Relaxed crystal structures

CuGaS2 (I-42d), relaxed in r2SCAN0:
{"group": "I-42d", "cell": {"a": 5.338, "c": 10.465}, "sites": [["Cu", "4a", 0, 0, 0], ["Ga", "4b", 0, 0, 0.5], ["S", "8d", 0.2562, 0.25, 0.125]]}
